Relaxed surfaces of Ni2GeO4 (Pnma)

Miller indices refer to the conventional cell with roughly a = 10.2 Å, b = 6.0 Å, c = 4.9 Å. A slab's termination, or an adsorbate's site, needn't be the most stable one. Unless it was free, the lattice is the bulk crystal's, which may come from another functional.

A (121) slab (20 Ge, 40 Ni and 80 O atoms), relaxed in r2SCAN+U:
140
Lattice="11.3398 0 0 -4.2276 10.6569 0 0 0 26.51" pbc="T T F"
O 1.21 8.023 7.104
O 1.081 1.081 7.33
O -0.958 3.411 7.395
O -1.278 6.569 7.638
O 7.827 1.699 7.83
O 6.193 6.955 7.809
Ni 8.154 6.452 7.963
Ge 0.094 2.226 8.139
O 7.608 4.639 8.119
Ni 2.443 6.909 8.076
Ge -0.099 7.756 8.187
O 5.663 9.939 8.238
Ge 6.185 1.776 8.274
Ni -0.149 4.996 8.315
Ni 3.672 10.341 8.34
Ni -2.136 10.551 8.342
Ni 5.796 5.069 8.384
O 5.811 0.131 8.554
O 5.152 3.095 8.654
O 3.551 5.325 8.672
O 3.651 8.304 8.707
Ge 5.471 8.257 8.682
Ni 8.83 3.244 8.775
O 1.162 3.475 8.991
Ni 3.096 3.189 9.057
O -0.878 9.117 9.052
O 0.832 6.587 9.277
O 3.115 1.222 9.524
O 10.479 1.816 9.615
O -1.322 4.574 9.884
O 8.236 7.031 9.878
O -3.217 10.273 10.056
Ni 0.402 10.438 10.185
Ni 6.085 10.532 10.203
O 3.993 10.614 10.32
Ge 3.876 5.448 10.41
O 5.653 5.393 10.419
O 5.642 8.335 10.471
O 7.691 2.892 10.575
Ni 0.007 3.315 10.748
Ge -2.078 5.868 10.739
Ni -2.092 8.652 10.726
Ni 5.667 3.359 10.811
Ni 3.603 8.669 10.774
Ge 2.079 0.773 10.907
O 3.609 3.772 10.959
O 1.478 8.959 11.087
O 5.673 1.278 11.185
Ge 7.476 1.252 11.197
O 3.116 6.74 11.269
Ni 1.022 6.802 11.306
Ni 6.708 6.869 11.385
O -0.979 7.061 11.499
O 1.321 2.082 11.744
O -1.12 10.257 11.735
O 0.961 4.835 11.937
O 8.255 5.481 12.144
O 10.393 0.049 12.283
O 7.948 8.271 12.3
O -1.163 3.269 12.55
Ni 2.507 3.49 12.703
Ni 8.165 3.528 12.714
O 6.087 3.613 12.783
Ge 1.747 9.068 12.833
O 3.539 9.06 12.843
O 7.745 1.378 12.939
O 5.631 6.582 13.119
Ge 7.169 9.551 13.179
Ni 0 1.668 13.255
Ni 5.67 1.668 13.255
Ge -0.057 4.443 13.331
Ni -2.114 6.997 13.255
Ni 3.556 6.997 13.255
O 1.481 7.412 13.391
O 3.595 1.959 13.571
O 3.573 4.934 13.667
Ge 5.365 4.925 13.677
O 1.026 10.38 13.727
Ni -1.053 10.466 13.796
Ni 4.605 10.504 13.807
O 1.163 0.068 13.96
O 0.947 3.288 14.227
O -0.836 5.722 14.21
O -1.143 8.513 14.366
O 6.151 9.158 14.573
O 10.019 1.254 14.766
O 8.233 3.737 14.775
O 8.091 6.933 15.011
Ni 0.404 7.125 15.125
Ni 6.09 7.191 15.204
O 3.996 7.253 15.241
Ge 3.864 2.085 15.313
O 5.667 2.058 15.325
O 5.634 5.035 15.423
Ge 9.261 2.564 15.603
O 3.503 10.222 15.551
Ni 3.509 5.325 15.736
Ni 1.445 10.634 15.699
Ni -0.007 0.022 15.762
Ni 9.204 5.342 15.784
Ge -2.149 8.126 15.77
O 3.649 0.445 15.935
O 1.47 5.659 16.039
Ge 3.236 8.546 16.1
O 1.46 8.601 16.091
O 3.12 3.38 16.19
Ni 1.027 3.462 16.307
Ni 6.71 3.556 16.324
O -1.01 3.721 16.454
O -1.124 6.963 16.632
O -2.906 9.42 16.626
O 0.861 1.521 16.895
O 8.225 2.115 16.986
O 6.281 7.406 17.233
Ni 8.244 0.148 17.453
O 7.991 4.876 17.458
O 5.95 10.518 17.519
Ni 2.51 0.093 17.735
Ge 1.641 5.737 17.828
O 3.461 5.689 17.803
O 3.562 8.669 17.838
O 6.188 0.242 17.856
O 5.529 3.206 17.956
Ni 1.316 8.925 18.126
Ge 5.155 1.56 18.236
Ni 9.248 3.442 18.168
Ni 3.44 3.653 18.17
Ni 7.261 8.998 18.195
O 1.449 4.055 18.272
Ge 7.211 6.238 18.323
Ge -0.094 1.111 18.37
Ni 4.67 7.084 18.434
O -0.496 9.355 18.39
Ni -1.042 7.542 18.547
O 3.513 1.638 18.68
O 0.919 7.039 18.701
O 8.391 7.425 18.872
O -3.27 10.582 19.115
O 10.258 2.256 19.18
O 5.902 5.971 19.406

A (301) slab (16 Ge, 32 Ni and 64 O atoms), relaxed in r2SCAN+U:
112
Lattice="5.9633 0 0 0 17.8984 0 0 0 25.2325" pbc="T T F"
O 1.491 16.812 7.069
O 1.491 13.685 7.209
O 0.131 7.982 7.769
O 2.851 7.982 7.769
O 2.987 10.999 7.857
O 5.958 10.999 7.857
Ge 1.491 15.318 7.89
Ge 1.491 6.994 7.992
Ni 1.491 9.71 7.965
Ni 1.491 0.5 8.133
O 4.472 2.668 8.222
O 4.472 5.41 8.266
Ni 3.105 4.114 8.537
Ni 5.84 4.114 8.537
O 1.491 5.363 8.528
Ni 0.078 12.96 8.45
Ni 2.904 12.96 8.45
O 1.491 2.485 8.677
Ge 4.472 10.67 8.725
Ni 4.472 7.299 8.838
O 0.078 15.009 9.009
O 2.904 15.009 9.009
O 3.146 0.085 9.129
O 5.799 0.085 9.129
Ni 4.472 16.276 9.098
Ge 4.472 1.272 9.216
O 4.472 12.278 9.609
O 4.472 9.257 9.783
O 1.491 12.707 9.854
O 1.491 9.664 9.966
Ge 1.491 2.796 10.43
O 0.127 3.919 10.577
O 2.855 3.919 10.577
O 3.06 6.904 10.572
O 5.885 6.904 10.572
Ni 1.491 14.585 10.672
Ni 1.491 5.59 10.761
Ge 1.491 11.251 10.796
O 4.472 1.483 10.998
O 4.472 16.538 11.084
Ni 2.999 8.947 11.181
Ni 5.946 8.947 11.181
Ni 2.992 0.029 11.258
Ni 5.953 0.029 11.258
O 1.491 1.386 11.449
O 1.491 16.472 11.448
Ge 4.472 6.618 11.607
Ni 4.472 12.273 11.676
Ni 4.472 3.372 11.751
O 0.095 10.972 11.845
O 2.887 10.972 11.845
O 3.083 13.991 11.871
O 5.862 13.991 11.871
Ge 4.472 15.07 12.012
O 4.472 8.202 12.451
O 1.491 8.652 12.58
O 4.472 5.229 12.652
O 1.491 5.679 12.781
Ge 1.491 16.709 13.22
O 3.076 2.909 13.387
O 5.869 2.909 13.387
O 0.101 17.788 13.362
O 2.88 17.788 13.362
Ni 1.491 10.508 13.482
Ni 1.491 1.608 13.557
Ge 1.491 7.262 13.626
O 4.472 12.495 13.783
O 4.472 15.307 13.785
Ni 0.011 13.852 13.974
Ni 2.971 13.852 13.974
Ni 0.017 4.934 14.052
Ni 2.965 4.934 14.052
O 1.491 15.241 14.149
O 1.491 12.397 14.234
Ge 4.472 2.63 14.436
Ni 4.472 8.291 14.471
Ni 4.472 17.194 14.56
O 0.078 6.976 14.66
O 2.904 6.976 14.66
O 3.108 9.962 14.655
O 5.837 9.962 14.655
Ge 4.472 11.085 14.802
O 4.472 4.217 15.266
O 4.472 1.173 15.379
O 1.491 4.623 15.45
O 1.491 1.603 15.624
Ge 1.491 12.609 16.017
O 0.164 13.796 16.104
O 2.817 13.796 16.104
Ni 1.491 15.503 16.134
O 3.059 16.77 16.223
O 5.886 16.77 16.223
Ni 1.491 6.582 16.395
Ge 1.491 3.211 16.508
O 4.472 11.396 16.555
O 4.472 8.518 16.705
Ni 0.124 9.766 16.695
Ni 2.858 9.766 16.695
Ni 3.06 0.92 16.782
Ni 5.885 0.92 16.782
O 1.491 8.471 16.966
O 1.491 11.212 17.01
Ni 4.472 13.38 17.099
Ge 4.472 6.886 17.24
Ni 4.472 4.171 17.268
Ge 4.472 16.461 17.343
O 0.005 2.882 17.376
O 2.976 2.882 17.376
O 3.112 5.899 17.464
O 5.833 5.899 17.464
O 4.472 0.196 18.024
O 4.472 14.968 18.164

A (100) slab (4 Ge, 8 Ni and 16 O atoms), relaxed in r2SCAN+U:
28
Lattice="4.8959 0 0 0 5.9633 0 0 0 23.7472" pbc="T T F"
Ni 4.733 1.491 7.367
O 3.794 3.058 7.63
O 3.794 5.887 7.63
Ge 4.581 4.472 8.318
O 1.401 4.472 8.404
O 1.15 1.491 8.743
Ni 2.444 3.012 9.307
Ni 2.444 5.933 9.307
O 3.769 4.472 9.931
O 3.482 1.491 10.264
Ge 0.317 1.491 10.36
O 1.172 0.103 11.031
O 1.172 2.878 11.031
Ni 0.027 4.472 11.631
Ni 2.476 1.491 12.116
O 3.62 3.085 12.716
O 3.62 5.86 12.716
Ge 2.765 4.472 13.388
O 1.033 4.472 13.484
O 1.321 1.491 13.817
Ni 4.891 0.03 14.441
Ni 4.891 2.952 14.441
O 3.597 4.472 15.005
O 3.849 1.491 15.343
Ge 2.132 1.491 15.429
O 1.345 0.077 16.117
O 1.345 2.905 16.117
Ni 2.284 4.472 16.381

A (321) slab (20 Ge, 40 Ni and 80 O atoms), relaxed in r2SCAN+U:
140
Lattice="11.4648 0 0 1.0798 12.7666 0 0 0 25.0874" pbc="T T F"
O 11.161 0.244 7.074
O 2.629 1.25 7.293
O 8.175 1.3 7.515
Ge 1.168 0.66 7.948
O 3.899 5.768 8.033
O 7.32 4.017 8.143
O 9.33 6.203 8.083
Ni 12 11.334 8.096
Ni 5.666 4.92 8.173
Ge 7.973 7.238 8.16
O 8.603 8.807 8.304
Ni 9.918 1.353 8.356
O 6.348 6.783 8.412
O 3.065 9.12 8.38
Ni 4.063 1.46 8.478
Ni 10.487 7.936 8.527
Ge 7.387 2.315 8.642
O 0.806 7.057 8.57
Ni 4.716 8.056 8.585
O 11.655 9.607 8.886
O 5.634 9.65 8.957
O 2.284 11.904 8.951
Ge 1.623 8.531 9.098
O 7.941 11.672 9.076
O 0.372 1.717 9.207
Ni 9.058 4.501 9.223
Ni 4.044 10.754 9.197
O 5.813 1.861 9.38
O 10.92 12.393 9.386
Ge 3.645 5.644 9.746
O 4.932 12.586 9.656
O 8.785 2.535 9.804
Ni 7.401 9.833 9.764
Ni 1.307 3.281 9.992
Ge 9.383 11.83 10.03
O 3.139 2.397 10.077
O 10.945 4.519 10.084
O 5.148 4.708 10.125
O 4.272 7.193 10.401
Ni 6.859 12.765 10.428
Ni 0.044 0.037 10.501
O 2.157 5.101 10.478
Ni 11.989 6.389 10.47
O 10.335 7.626 10.522
O 8.159 5.602 10.638
Ni 6.215 6.446 10.594
O 1.564 8.204 10.868
Ge 3.172 0.838 10.959
O 7.388 8.098 10.998
O 9.47 10.343 10.985
Ni 5.022 2.957 11.118
O 3.774 10.213 11.13
Ni 11.237 9.383 11.178
O 7.671 0.177 11.3
Ge 8.846 7.15 11.284
O 6.702 10.941 11.408
O 1.676 0.346 11.672
Ni 8.648 1.871 11.746
O 12.203 11.098 11.693
Ge 10.951 4.199 11.826
O 4.617 1.025 11.948
Ni 3.345 8.253 11.88
O 0.936 3.179 12.024
O 10.439 0.92 12.088
O 6.81 3.017 12.095
Ge 5.244 10.343 12.12
O 11.625 5.729 12.442
O 9.462 3.635 12.511
Ni 2.091 4.859 12.544
Ni 7.823 4.859 12.544
Ni 2.631 11.243 12.544
Ni 8.363 11.243 12.544
O 4.021 3.99 12.645
O 6.184 6.084 12.577
O 8.837 6.702 12.992
O 5.208 8.799 12.999
Ge 11.482 12.142 12.967
O 3.246 6.539 13.064
O 11.03 8.694 13.139
Ni 0.837 1.466 13.207
Ge 4.696 5.52 13.261
Ni 6.998 7.848 13.341
O 2.505 9.373 13.415
O 4.523 11.387 13.394
O 10.024 11.545 13.679
Ge 6.8 2.569 13.803
O 7.975 9.542 13.787
Ni 4.409 0.335 13.91
Ni 10.625 6.762 13.97
O 1.487 12.272 13.958
O 8.258 1.621 14.09
Ge 1.01 8.881 14.128
O 7.256 12.143 14.103
O 2.618 1.515 14.219
O 7.488 4.117 14.449
Ni 9.432 3.273 14.493
O 5.312 2.093 14.565
Ni 3.657 3.33 14.617
O 2.024 4.618 14.61
Ni 4.137 9.682 14.586
O 11.375 2.526 14.686
Ni 9.867 9.721 14.659
O 10.498 5.011 14.963
O 4.701 5.199 15.004
O 1.043 7.322 15.011
Ni 2.875 6.438 15.095
Ge 7.343 10.656 15.058
Ge 0.537 4.075 15.341
O 6.861 7.184 15.284
Ni 9.325 12.652 15.323
O 11.794 9.9 15.431
O 9.834 7.858 15.708
O 5.806 10.093 15.702
Ni 6.588 5.217 15.864
O 3.809 8.001 15.88
Ni 1.217 11.731 15.89
Ge 2.558 1.188 15.989
O 8.786 10.813 16.012
O 10.013 0.069 16.13
O 2.977 10.581 16.136
O 3.991 0.112 16.201
Ge 8.26 7.403 16.445
Ni 10.93 1.663 16.503
O 3.375 2.661 16.517
Ni 5.159 1.783 16.56
Ni 11.583 8.259 16.609
O 1.116 0.599 16.707
O 9.298 2.936 16.675
Ni 5.728 8.366 16.731
O 7.044 0.912 16.784
Ge 7.673 2.481 16.927
Ni 9.981 4.798 16.915
O 8.326 5.702 16.945
O 6.316 3.515 17.005
Ni 4.726 11.152 16.991
O 11.747 3.95 17.054
Ge 3.013 9.058 17.139
O 7.471 8.419 17.573
O 1.553 8.468 17.795
O 4.485 9.475 18.013

A (101) slab (12 Ge, 24 Ni and 48 O atoms), relaxed in r2SCAN+U:
84
Lattice="5.9633 0 0 0 11.3398 0 0 0 27.2283" pbc="T T F"
O 4.389 0.57 7.408
Ni 5.72 1.837 7.39
O 3.203 5.595 7.432
Ni 2.738 7.401 7.417
O 0.193 5.606 7.484
O 1.324 0.834 7.999
Ni 1.658 4.649 8.313
Ge 4.723 5.942 8.361
O 1.426 8.325 8.387
O 4.328 7.695 8.485
Ni 1.403 10.292 8.495
O 0.17 3.03 8.832
O 2.9 3.127 8.931
Ge 4.406 0.005 9.03
Ge 1.612 2.036 9.296
O 3.042 10.34 9.545
O 5.747 10.292 9.561
Ge 1.469 7.515 9.944
O 4.554 5.259 10.009
O 1.55 5.726 9.978
Ni 4.5 3.2 10.178
Ni 4.435 8.754 10.232
O 4.452 1.135 10.419
O 1.497 1.286 10.87
O 0.078 7.744 11
O 2.844 7.784 11.033
Ni 5.939 0.003 11.402
Ni 0.023 5.662 11.402
Ni 3.048 5.696 11.382
Ni 2.974 11.336 11.427
O 3.126 3.602 11.832
O 5.883 3.588 11.829
O 4.455 10.032 11.925
O 1.472 10.194 12.347
Ni 1.517 2.532 12.565
O 1.523 6.088 12.743
Ni 1.486 8.166 12.658
Ge 4.504 3.869 12.913
O 4.507 5.659 12.893
O 0.099 0.973 13.269
O 2.865 0.966 13.286
Ge 4.456 9.259 13.478
Ge 1.474 11.307 13.75
O 5.847 8.26 13.942
O 3.081 8.253 13.96
O 1.525 3.567 14.336
Ge 1.522 5.357 14.316
O 4.505 3.138 14.485
Ni 4.468 1.06 14.57
Ni 4.499 6.694 14.663
O 4.454 10.371 14.882
O 1.474 10.534 15.304
O 0.145 5.624 15.396
O 2.901 5.638 15.4
Ni 0.066 3.53 15.847
Ni 3.004 3.564 15.827
Ni 2.957 9.223 15.827
Ni 5.955 9.23 15.802
O 5.826 1.442 16.195
O 3.059 1.482 16.229
O 4.479 7.94 16.358
O 1.47 8.091 16.809
Ni 1.453 0.472 16.997
Ni 1.519 6.026 17.05
O 1.572 3.966 17.219
Ge 4.451 1.711 17.284
O 4.531 3.5 17.251
O 0.061 10.225 17.683
O 2.765 10.274 17.668
Ge 4.594 7.19 17.932
Ge 1.425 9.221 18.198
O 5.882 6.099 18.297
O 3.152 6.196 18.396
O 1.347 1.531 18.744
Ni 4.385 10.274 18.733
O 4.407 0.901 18.842
Ge 1.742 3.284 18.867
Ni 4.64 4.577 18.916
O 4.306 8.392 19.229
O 3.174 3.62 19.744
Ni 5.719 1.825 19.811
O 0.222 3.631 19.796
Ni 2.739 7.389 19.839
O 1.408 8.656 19.82

A (321) slab (20 Ge, 40 Ni and 80 O atoms), relaxed in r2SCAN+U:
140
Lattice="11.4648 0 0 1.0798 12.7666 0 0 0 27.0147" pbc="T T F"
O 11.104 8.114 7.366
O 3.776 1.851 8.012
O 6.746 2.8 8.254
O 0.757 2.84 8.545
Ni 10.098 6.957 8.663
Ge 12.02 8.753 8.673
Ge 5.243 2.289 8.869
Ni 3.529 0.151 9
O 8.129 7.56 8.999
O 11.45 5.637 9.116
O 1.992 7.812 9.137
O 1.275 10.294 9.215
Ni 2.519 2.964 9.332
Ni 8.193 3.007 9.437
O 7.315 10.717 9.423
O 4.993 8.628 9.503
Ni 3.097 9.43 9.492
Ni 8.766 9.392 9.515
Ge 11.471 3.955 9.617
O 10.546 8.618 9.78
O 4.379 11.189 9.818
O 5.254 0.731 9.872
O 11.005 0.306 10.041
Ge 5.779 10.094 10.038
Ni 1.735 6.126 10.137
O 4.486 3.299 10.167
O 2.51 1.207 10.331
Ni 7.908 12.442 10.258
O 9.926 3.363 10.358
O 7.936 1.305 10.601
Ge 7.908 7.149 10.703
O 1.439 4.113 10.756
Ni 5.461 4.858 10.94
Ni 11.987 11.201 10.867
Ge 0.981 0.646 10.955
O 7.27 3.907 11.033
O 3.683 6.076 11.03
O 9.327 6.23 11.136
Ni 9.915 1.483 11.361
Ni 4.172 1.623 11.448
O 6.372 6.641 11.389
Ni 4.732 7.927 11.398
O 8.424 8.749 11.399
O 3.083 9.178 11.509
Ni 10.429 7.977 11.606
O 0.895 7.107 11.656
O 5.75 9.79 11.814
Ge 7.32 2.372 11.926
O 2.192 11.904 11.925
Ni 9.178 4.497 12.073
O 11.658 9.671 12.136
Ni 3.967 10.914 12.132
O 8.025 11.715 12.068
O 0.325 1.7 12.242
Ge 1.609 8.628 12.251
O 10.893 12.397 12.328
O 5.827 1.85 12.63
O 4.922 12.643 12.647
Ni 1.292 3.433 12.698
Ge 3.66 5.753 12.772
O 8.774 2.489 12.892
Ni 7.516 9.745 12.856
O 3.125 2.458 13.026
O 10.943 4.559 13.04
O 5.113 4.717 12.973
Ge 9.462 11.846 13.126
O 2.178 5.162 13.435
O 4.372 7.277 13.375
Ni 0 0 13.507
Ni 5.732 0 13.507
Ni 0.54 6.383 13.507
Ni 6.272 6.383 13.507
O 8.173 5.49 13.64
O 10.367 7.605 13.579
Ge 3.083 0.921 13.889
O 7.432 8.05 14.042
O 1.601 8.208 13.975
O 9.42 10.308 13.989
O 3.77 10.278 14.122
Ni 5.029 3.022 14.158
Ge 8.884 7.014 14.242
Ni 11.252 9.334 14.317
O 7.622 0.124 14.367
O 6.717 10.917 14.384
O 1.651 0.37 14.687
Ge 10.936 4.139 14.763
O 12.219 11.067 14.773
O 4.52 1.051 14.947
Ni 8.578 1.853 14.882
O 0.886 3.096 14.879
Ni 3.367 8.269 14.942
O 10.353 0.863 15.089
Ge 5.224 10.394 15.089
O 6.795 2.977 15.2
Ni 2.115 4.79 15.408
O 11.65 5.66 15.359
O 9.462 3.588 15.506
O 4.121 4.017 15.616
Ni 7.813 4.84 15.617
O 6.173 6.125 15.625
Ni 8.372 11.144 15.567
Ni 2.63 11.283 15.654
O 3.218 6.537 15.879
O 8.861 6.691 15.984
O 5.275 8.86 15.982
Ni 0.558 1.566 16.148
Ni 7.083 7.908 16.074
Ge 11.564 12.121 16.06
Ge 4.636 5.617 16.312
O 11.105 8.654 16.259
O 4.608 11.462 16.414
O 2.618 9.404 16.656
O 10.035 11.56 16.684
Ni 4.637 0.325 16.757
O 8.059 9.467 16.848
Ni 10.81 6.64 16.878
Ge 6.766 2.673 16.977
O 1.54 12.46 16.973
O 7.29 12.035 17.142
O 8.166 1.577 17.197
O 1.999 4.149 17.234
Ge 1.074 8.811 17.398
Ni 9.447 3.336 17.523
Ni 3.779 3.375 17.499
O 7.551 4.139 17.511
O 5.23 2.05 17.592
Ni 4.351 9.76 17.578
Ni 10.026 9.803 17.683
O 11.27 2.472 17.8
O 10.553 4.955 17.877
O 1.094 7.13 17.898
O 4.416 5.206 18.015
Ni 9.015 12.616 18.015
Ge 7.302 10.478 18.146
Ge 0.524 4.013 18.341
Ni 2.446 5.81 18.351
O 11.788 9.926 18.47
O 5.799 9.966 18.761
O 8.769 10.916 19.003
O 1.441 4.652 19.649

A (221) slab (20 Ge, 40 Ni and 80 O atoms), relaxed in r2SCAN+U with the first 56 atoms held:
140
Lattice="11.4648 0 0 -3.1017 11.4263 0 0 0 26.088" pbc="T T F"
Ge 3.129 0.947 10.833
Ge -0.513 4.341 11.1
O 7.655 0.302 11.332
O 0.931 3.378 11.448
O 0.168 5.959 11.443
O 6.177 6.334 11.441
O 5.229 9.123 11.385
O -0.392 9.041 11.549
O 1.646 0.526 11.632
Ni 8.618 2.088 11.567
O 6.776 3.296 11.612
Ni 2.091 5.146 11.68
Ni 7.823 5.146 11.68
O 8.87 6.995 11.747
O 2.536 9.765 11.727
O 4.573 1.25 11.81
Ni 7.029 8.203 11.793
O 9.469 3.957 11.918
O 4.014 4.332 11.916
O 3.25 6.913 11.912
O 10.418 1.168 11.975
O 7.991 9.99 12.028
Ge 4.694 5.95 12.259
Ge 1.052 9.344 12.527
Ni -0.795 7.223 12.727
Ni -1.551 10.291 12.82
Ni 4.182 10.291 12.82
Ni 0.795 1.933 12.912
Ge 7.311 11.239 13.112
Ge 6.771 3.206 13.38
O 0.372 10.593 13.611
O 8.215 2.243 13.727
O 7.451 4.824 13.723
O 1.996 5.199 13.721
O 1.047 7.988 13.664
Ni 4.436 0.953 13.846
O 6.892 7.906 13.829
O 2.594 2.161 13.892
O 5.828 10.817 13.912
Ni 3.642 4.011 13.959
Ni 9.374 4.011 13.959
O 4.689 5.86 14.027
O -1.646 8.63 14.007
O 0.392 0.115 14.09
Ni 2.847 7.068 14.073
O 5.288 2.822 14.198
O -0.168 3.197 14.196
O -0.931 5.778 14.191
O 6.236 0.033 14.255
O 3.81 8.855 14.307
Ge 0.513 4.815 14.539
Ge 8.336 8.209 14.806
Ni 6.489 6.088 15.007
Ni 0 9.156 15.099
Ni 5.732 9.156 15.099
Ni 8.078 0.798 15.192
O 8.039 11.062 7.129
O 2.598 0.725 7.182
O 8.113 0.756 7.448
O 7.499 3.638 7.659
Ge 1.146 0.207 7.914
Ni 9.863 0.949 8.227
Ni 4.067 1.134 8.291
Ge 7.368 2.04 8.322
Ni 7.802 9.592 8.418
Ni 9.06 4.053 8.677
O 0.347 1.454 8.983
O 4.393 7.118 9.095
O -1.113 7.492 9.092
O 5.795 1.661 9.15
Ge 3.733 5.552 9.176
O -1.91 10.296 9.159
O -0.514 4.361 9.332
O 5.125 4.566 9.269
O 3.727 10.119 9.311
Ni 1.276 3.13 9.433
Ni 6.293 6.288 9.418
O 8.787 2.266 9.538
O 2.117 5.067 9.479
Ni 0.539 6.468 9.483
O 7.464 8.012 9.523
O 1.477 8.084 9.538
O 6.73 10.839 9.515
Ni -0.106 9.248 9.573
O 3.112 2.33 9.708
O 8.174 5.501 9.668
O 0.723 11.143 9.728
Ge 8.937 7.099 9.967
Ge 5.166 10.456 10.219
Ni 3.244 8.415 10.33
Ni 0.011 0.027 10.543
Ni 5.76 0.001 10.467
Ni 5.035 3.011 10.603
Ge 3.122 10.108 15.38
Ge 2.578 2.039 15.644
O 8.343 6.819 15.914
O 7.627 9.431 15.901
O 4.025 1.113 16.048
O 3.306 3.662 15.986
O 9.295 4.14 16.053
O 9.832 1.053 16.152
Ni 5.226 2.817 16.202
Ni -1.283 6.006 16.215
O 2.719 6.798 16.216
O 1.637 9.69 16.153
Ni -2.878 11.227 16.161
Ni -0.574 2.853 16.286
O 0.536 4.789 16.31
O 4.589 10.421 16.323
O 1.097 1.681 16.448
O 6.324 4.61 16.363
O 7.144 2.096 16.477
O 5.708 7.523 16.482
O -1.105 10.241 16.521
O -0.312 7.667 16.61
Ge 7.817 3.709 16.872
Ni 2.393 4.959 17.189
Ge 4.147 7.175 17.251
Ni 7.49 8.026 17.351
Ni 1.562 8.149 17.418
Ni 0.82 11.034 17.574
Ge -1.078 8.916 17.739
Ge 9.817 0.907 17.965
O 4.153 5.676 18.168
O 3.451 8.486 18.171
O 8.164 11.349 18.19
O 5.671 0.063 18.336
O 10.569 2.495 18.268
Ni 5.79 4.716 18.314
Ni 4.076 10.346 18.251
Ni 6.714 1.636 18.446
O 5.046 2.88 18.399
O 8.96 8.273 18.445
Ni 0.884 1.619 18.46
O 2.098 3.503 18.604
O 7.525 3.825 18.588
O 0.408 9.275 18.596
O 8.325 0.493 18.748
Ge 3.424 2.44 18.729
O 2.79 0.871 18.832

A (201) slab (12 Ge, 24 Ni and 48 O atoms), relaxed in r2SCAN+U with the first 34 atoms held:
84
Lattice="5.9633 0 0 0 14.1599 0 0 0 25.3292" pbc="T T F"
Ni 4.472 3.389 10.721
O 1.491 1.397 10.822
Ni 0 0 10.896
Ni 2.982 0 10.896
O 4.472 12.763 10.97
Ni 1.491 10.771 11.072
O 4.472 5.4 11.266
O 1.491 5.866 11.263
O 1.491 12.781 11.436
Ge 1.491 7.574 11.795
Ge 4.472 11.547 12.21
O 3.089 10.45 12.334
O 5.856 10.45 12.334
O 3.089 3.276 12.432
O 5.856 3.276 12.432
Ni 4.472 8.745 12.521
Ni 0 5.387 12.665
Ni 2.982 5.387 12.665
Ni 1.491 2.029 12.808
O 0.108 7.498 12.897
O 2.874 7.498 12.897
O 0.108 0.324 12.995
O 2.874 0.324 12.995
Ge 1.491 13.387 13.119
Ge 4.472 3.2 13.534
O 4.472 12.153 13.893
O 4.472 4.908 14.066
O 1.491 5.374 14.063
Ni 4.472 0.003 14.257
Ni 0 10.774 14.433
Ni 2.982 10.774 14.433
O 1.491 12.171 14.359
O 4.472 9.377 14.507
Ni 1.491 7.385 14.609
O 1.489 12.219 7.03
O 1.491 4.537 7.264
O 4.472 2.109 7.41
Ni 0.085 3.334 7.451
Ni 2.897 3.334 7.451
O 1.489 9.2 7.811
Ni 1.49 13.968 7.76
O 1.491 1.845 7.952
Ge 1.489 10.929 8.152
Ge 4.472 0.874 8.652
O 3.158 13.835 8.775
O 5.785 13.835 8.774
O 3.022 6.731 8.982
O 5.921 6.73 8.981
Ni 1.49 5.465 9.146
Ni 4.471 12.126 9.085
Ni 0.068 8.749 9.174
Ni 2.911 8.749 9.175
O 0.072 10.883 9.3
O 2.907 10.883 9.299
O 0.074 3.649 9.458
O 2.907 3.649 9.459
Ge 1.49 2.616 9.606
Ge 4.471 6.591 9.95
O 4.472 1.371 10.369
O 4.472 8.344 10.479
O 1.488 8.822 10.587
O 4.522 1.962 14.739
O 1.556 2.481 14.869
O 1.532 9.471 14.992
Ge 1.545 4.244 15.42
O 3.092 6.932 15.72
Ge 4.327 8.144 15.821
Ni 4.505 5.399 15.971
O 5.765 7.183 15.959
O 0.035 14.096 15.974
O 3.203 14.138 16.014
Ni 0 2.095 16.13
Ni 3.139 2.086 16.175
Ni 1.642 12.997 16.18
O 0.055 4.11 16.329
O 3.022 4.081 16.351
O 2.778 11.415 16.508
Ge 1.864 9.865 16.709
O 3.486 9.136 17.202
Ge 4.625 14.046 17.162
O 0.312 10.173 17.368
O 4.594 1.605 17.53
Ni 4.482 10.942 17.526
O 4.768 12.694 18.19
